Relaxed structures: P63mc ZnO(10-10) on Pnma BaCO3(001)

4 cells of ZnO(10-10) on 2 of BaCO3(001), with [1-21-3] along [100]; the film is strained by +4.0% and −4.5% in the plane and +0.6% along its normal. The learned potential PET-MAD placed the film on the substrate, for up to three pairs of terminations. DFT then relaxed up to 6 Å on each side of the interface, with the rest of the substrate held and the rest of the film rigid, and the same atoms of each slab alone.

The interface (20 Ba, 20 C, 124 O and 64 Zn atoms), relaxed in r2SCAN+rVV10:
228
Lattice="0 6.2714 0 -10.6455 0 0 0 0 57.6" pbc="T T F"
O -6.656 0.773 7.097
O -1.334 0.773 7.097
Ba -9.315 1.686 7.197
Ba -3.992 1.686 7.197
O -7.778 3.624 7.963
O -5.533 3.614 7.968
O -2.456 3.624 7.963
O -0.21 3.614 7.968
C -6.654 0.594 8.359
C -1.331 0.594 8.359
C -6.656 3.666 8.586
C -1.334 3.666 8.586
O -7.766 0.542 9.025
O -5.538 0.532 9.019
O -2.444 0.542 9.025
O -0.215 0.532 9.019
O -6.657 3.779 9.883
O -1.334 3.779 9.883
Ba -9.316 4.746 9.997
Ba -3.993 4.746 9.997
Ba -6.653 1.553 11.464
Ba -1.33 1.553 11.464
O -9.316 2.549 11.619
O -3.993 2.549 11.619
O -10.436 5.743 12.364
O -8.194 5.743 12.364
O -5.113 5.743 12.364
O -2.871 5.743 12.364
C -9.315 2.607 12.906
C -3.992 2.607 12.906
C -9.315 5.742 13.012
C -3.992 5.742 13.012
O -10.436 2.607 13.554
O -8.194 2.607 13.554
O -5.113 2.607 13.554
O -2.871 2.607 13.554
O -9.315 5.693 14.306
O -3.992 5.693 14.306
Ba -6.653 4.678 14.441
Ba -1.331 4.678 14.441
Ba -9.315 1.594 15.937
Ba -3.992 1.594 15.937
O -6.653 0.578 16.072
O -1.331 0.578 16.072
O -7.774 3.664 16.823
O -5.532 3.664 16.823
O -2.452 3.664 16.823
O -0.21 3.664 16.823
C -6.653 0.529 17.365
C -1.331 0.529 17.365
C -6.653 3.665 17.471
C -1.331 3.665 17.471
O -7.774 0.528 18.013
O -5.532 0.528 18.013
O -2.452 0.528 18.013
O -0.21 0.528 18.013
O -6.653 3.714 18.765
O -1.331 3.714 18.765
Ba -9.315 4.729 18.9
Ba -3.992 4.729 18.9
Ba -6.653 1.542 20.396
Ba -1.331 1.542 20.396
O -9.315 2.558 20.531
O -3.992 2.558 20.531
O -10.436 5.743 21.282
O -8.194 5.743 21.282
O -5.113 5.743 21.282
O -2.871 5.743 21.282
C -9.315 2.607 21.824
C -3.992 2.607 21.824
C -9.315 5.742 21.931
C -3.992 5.742 21.931
O -10.436 2.607 22.473
O -8.194 2.607 22.473
O -5.113 2.607 22.473
O -2.871 2.607 22.473
O -9.32 5.67 23.218
O -3.986 5.71 23.219
Ba -6.647 4.668 23.41
Ba -1.337 4.696 23.391
O -6.671 0.671 24.816
Ba -9.271 1.573 24.808
Ba -4.1 1.657 24.88
O -0.461 3.303 25.621
O -2.642 3.777 25.59
O -0.674 0.076 25.779
O -7.759 3.482 25.922
O -5.553 3.705 25.927
C -6.728 0.469 26.117
C -1.556 3.6 26.268
O -7.867 0.222 26.642
C -6.664 3.691 26.569
O -5.646 0.543 26.788
C -1.242 0.494 26.861
O -2.489 0.755 26.905
O -1.531 3.782 27.521
Ba -9.596 4.624 27.466
O -6.69 3.971 27.832
Ba -3.995 5.019 27.803
O -0.496 0.615 27.927
Zn -1.274 0.604 29.755
Zn -6.691 3.568 29.826
O -4.835 0.357 29.884
O -7.618 1.948 29.907
O -10.113 3.779 29.927
O -2.29 5.255 29.923
Zn -3.989 1.966 30.193
Zn -9.274 5.333 30.559
Zn -6.571 0.597 30.686
O -4.886 3.585 30.703
Zn -1.263 3.83 30.658
O -2.171 2.067 30.759
Zn -9.259 2.258 30.791
O -10.292 0.584 30.916
O -7.431 5.095 30.854
Zn -3.894 5.308 30.976
O -6.196 1.262 32.612
Zn -2.528 1.462 32.638
Zn -5.258 2.98 32.629
O -0.889 4.408 32.618
O -8.852 2.858 32.682
Zn -7.841 4.526 32.74
O -3.506 6.019 32.738
Zn -10.638 6.145 32.754
Zn -7.882 1.434 33.607
O -3.548 2.845 33.605
Zn -10.549 3.044 33.616
O -6.134 4.41 33.647
Zn -2.557 4.554 33.638
O -8.859 5.974 33.619
Zn -5.237 6.178 33.635
O -0.881 1.327 33.671
O -4.86 0.5 35.459
Zn -1.233 0.66 35.468
O -7.521 2.068 35.459
Zn -3.894 2.228 35.468
O -10.182 3.636 35.459
Zn -6.555 3.796 35.468
O -2.198 5.204 35.459
Zn -9.217 5.363 35.468
Zn -6.555 0.659 36.443
Zn -9.216 2.227 36.443
Zn -1.232 3.795 36.443
Zn -3.894 5.363 36.443
O -10.182 0.5 36.452
O -2.198 2.068 36.452
O -4.859 3.636 36.452
O -7.521 5.203 36.452
O -6.19 1.284 38.274
Zn -2.563 1.444 38.282
O -8.852 2.852 38.274
Zn -5.225 3.012 38.282
O -0.868 4.42 38.274
Zn -7.886 4.58 38.282
O -3.529 5.988 38.274
Zn -10.547 6.147 38.282
O -0.867 1.284 39.267
Zn -7.886 1.444 39.258
O -3.529 2.852 39.267
Zn -10.547 3.011 39.258
O -6.19 4.419 39.267
Zn -2.563 4.579 39.258
O -8.852 5.987 39.267
Zn -5.224 6.147 39.258
O -4.86 0.5 41.089
Zn -1.233 0.66 41.097
O -7.521 2.068 41.089
Zn -3.894 2.228 41.097
O -10.182 3.636 41.089
Zn -6.555 3.796 41.097
O -2.198 5.204 41.089
Zn -9.217 5.363 41.097
O -10.182 0.5 42.082
Zn -6.555 0.659 42.073
O -2.198 2.068 42.082
Zn -9.216 2.227 42.073
O -4.859 3.636 42.082
Zn -1.232 3.795 42.073
O -7.521 5.203 42.082
Zn -3.894 5.363 42.073
O -6.19 1.284 43.904
Zn -2.563 1.444 43.912
O -8.852 2.852 43.904
Zn -5.225 3.012 43.912
O -0.868 4.42 43.904
Zn -7.886 4.58 43.912
O -3.529 5.988 43.904
Zn -10.547 6.147 43.912
O -0.867 1.284 44.897
Zn -7.886 1.444 44.888
O -3.529 2.852 44.897
Zn -10.547 3.011 44.888
O -6.19 4.419 44.897
Zn -2.563 4.579 44.888
O -8.852 5.987 44.897
Zn -5.224 6.147 44.888
O -4.852 0.517 46.707
Zn -1.225 0.679 46.747
O -7.513 2.085 46.707
Zn -3.886 2.247 46.747
O -10.175 3.653 46.707
Zn -6.547 3.815 46.747
O -2.19 5.221 46.707
Zn -9.209 5.383 46.747
Zn -6.567 0.647 47.631
Zn -9.228 2.215 47.631
Zn -1.244 3.783 47.631
Zn -3.905 5.351 47.631
O -10.181 0.505 47.723
O -2.196 2.073 47.723
O -4.858 3.641 47.723
O -7.519 5.209 47.723
O -6.189 1.289 49.509
O -8.85 2.857 49.509
O -0.866 4.425 49.509
O -3.527 5.993 49.509
Zn -2.575 1.44 49.646
Zn -5.236 3.008 49.646
Zn -7.898 4.576 49.646
Zn -10.559 6.144 49.646
Zn -7.997 1.267 50.145
Zn -0.013 2.835 50.145
Zn -2.675 4.403 50.145
Zn -5.336 5.971 50.145
O -0.882 1.269 50.498
O -3.543 2.837 50.498
O -6.204 4.405 50.498
O -8.866 5.973 50.498

The strained slab of P63mc ZnO(10-10) alone (64 O and 64 Zn atoms), relaxed in r2SCAN+rVV10:
128
Lattice="0 6.2714 0 -10.6455 0 0 0 0 34.56" pbc="T T F"
O -4.871 0.485 6.96
O -7.532 2.053 6.96
O -10.194 3.621 6.96
O -2.209 5.189 6.96
Zn -1.341 0.483 7.314
Zn -4.003 2.051 7.313
Zn -6.664 3.619 7.313
Zn -9.325 5.186 7.313
Zn -6.564 0.655 7.812
Zn -9.226 2.223 7.812
Zn -1.242 3.791 7.812
Zn -3.903 5.358 7.811
O -10.179 0.504 7.95
O -2.195 2.072 7.95
O -7.518 5.208 7.95
O -4.856 3.64 7.95
O -6.187 1.288 9.735
O -8.849 2.856 9.735
O -0.864 4.423 9.735
O -3.525 5.991 9.735
Zn -2.574 1.43 9.828
Zn -5.235 2.998 9.828
Zn -7.897 4.566 9.828
Zn -10.558 6.134 9.828
Zn -7.876 1.462 10.711
Zn -10.538 3.03 10.711
Zn -2.553 4.598 10.711
Zn -5.215 6.166 10.711
O -0.858 1.3 10.752
O -3.52 2.868 10.752
O -6.181 4.436 10.752
O -8.842 6.004 10.752
O -4.858 0.5 12.561
Zn -1.231 0.659 12.57
O -7.519 2.067 12.561
Zn -3.893 2.227 12.57
O -10.181 3.635 12.561
Zn -6.554 3.795 12.57
O -2.197 5.203 12.561
Zn -9.215 5.363 12.57
Zn -6.553 0.659 13.546
Zn -9.215 2.227 13.546
Zn -1.231 3.794 13.546
Zn -3.892 5.362 13.546
O -10.181 0.499 13.555
O -2.196 2.067 13.555
O -4.858 3.635 13.555
O -7.519 5.202 13.555
O -6.189 1.284 15.376
Zn -2.562 1.443 15.385
O -8.85 2.851 15.376
Zn -5.223 3.011 15.385
O -0.866 4.419 15.376
Zn -7.884 4.579 15.385
O -3.527 5.987 15.376
Zn -10.546 6.147 15.385
O -0.866 1.283 16.369
Zn -7.884 1.443 16.36
O -3.527 2.851 16.369
Zn -10.546 3.011 16.36
O -6.189 4.419 16.369
Zn -2.561 4.578 16.36
O -8.85 5.987 16.369
Zn -5.223 6.146 16.36
O -4.858 0.5 18.191
Zn -1.231 0.659 18.2
O -7.519 2.067 18.191
Zn -3.893 2.227 18.2
O -10.181 3.635 18.191
Zn -6.554 3.795 18.2
O -2.197 5.203 18.191
Zn -9.215 5.363 18.2
O -10.181 0.499 19.184
Zn -6.553 0.659 19.175
O -2.196 2.067 19.184
Zn -9.215 2.227 19.175
O -4.858 3.635 19.184
Zn -1.231 3.794 19.175
O -7.519 5.202 19.184
Zn -3.892 5.362 19.175
O -6.189 1.284 21.006
Zn -2.562 1.443 21.015
O -8.85 2.851 21.006
Zn -5.223 3.011 21.015
O -0.866 4.419 21.006
Zn -7.884 4.579 21.015
O -3.527 5.987 21.006
Zn -10.546 6.147 21.015
O -0.866 1.283 21.999
Zn -7.884 1.443 21.99
O -3.527 2.851 21.999
Zn -10.546 3.011 21.99
O -6.189 4.419 21.999
Zn -2.561 4.578 21.99
O -8.85 5.987 21.999
Zn -5.223 6.146 21.99
O -4.85 0.516 23.81
Zn -1.223 0.678 23.85
O -7.511 2.084 23.81
Zn -3.884 2.246 23.85
O -10.173 3.652 23.81
Zn -6.546 3.814 23.85
O -2.189 5.22 23.81
Zn -9.207 5.382 23.85
Zn -6.565 0.646 24.733
Zn -9.226 2.214 24.733
Zn -1.242 3.782 24.733
Zn -3.904 5.35 24.733
O -10.179 0.504 24.825
O -2.195 2.072 24.825
O -4.856 3.64 24.825
O -7.517 5.208 24.825
O -6.187 1.288 26.612
O -8.848 2.856 26.612
O -0.864 4.424 26.612
O -3.526 5.992 26.612
Zn -2.573 1.439 26.749
Zn -5.235 3.007 26.749
Zn -7.896 4.575 26.749
Zn -10.557 6.143 26.749
Zn -7.996 1.266 27.247
Zn -0.012 2.834 27.247
Zn -2.673 4.402 27.247
Zn -5.335 5.97 27.247
O -0.88 1.268 27.6
O -3.542 2.836 27.6
O -6.203 4.404 27.6
O -8.864 5.972 27.6
